Crystal record: Ta3In2Te6 (R32)

Ta3In2Te6 was built from Ta3In2Se6 (R32; itself a constructed crystal) by replacing Se by Te.

The geometry is from PBEsol (420 eV cutoff) under symmetry constraints. Values from the hybrid HSE06, the machine-learned potential PET-MAD-S 1.6 and r2SCAN follow a separate relaxation.

Computing times, on virtual CPUs of a shared Intel Xeon server
Method | k-points | One run
PBEsol | 6×6×6 | 3.1 min on 1 CPU
r2SCAN | 6×6×6 | 3.1 min on 1 CPU
HSE06 | 6×6×6 | 2.2 min on 16 CPUs
PET-MAD-S 1.6 | n/a | under 1 s on 1 CPU
One run is the wall time to compute the 11-atom cell from scratch, at fixed geometry with those k-points, plus any analysis of its bands, orbitals and charges, which differs between methods.

HSE06 tends to make a metal's bands too wide and its moments too large, so a GGA is often nearer to measurement. The density of states is a broadened average over interpolated bands, and can be 20% or more from the value at the Fermi level itself.

Property | PBEsol | HSE06 | PET-MAD-S 1.6 | r2SCAN
Formation energy (eV/atom) | −0.285 | −0.384 | −0.366 | −0.326
Volume per atom (Å³) | 27.45 | 28.56 | 29.10 | 28.91
Bulk modulus (GPa) | n/a | n/a | 37 | n/a
Density of states within 0.4 eV of E_F (states/eV per atom) | 0.43 | 0.34 | n/a | 0.40
Highest phonon at Γ (cm⁻¹) | n/a | n/a | 208 | 203

It has no band gap in PBEsol, and the states at the Fermi level are mainly Ta d. It has none in HSE06 either.

At 0 K, r2SCAN finds no imaginary vibration at the zone centre.

{"space_group": "R32 (No. 155, hexagonal axes)", "abc_angstrom": [6.357, 6.357, 25.889], "angles": [90, 90, 120], "sites": [["Te", "18f", 0.0017, 0.3349, 0.0694], ["In", "6c", 0, 0, 0.1665], ["Ta", "3a", 0, 0, 0], ["Ta", "6c", 0, 0, 0.3331]]}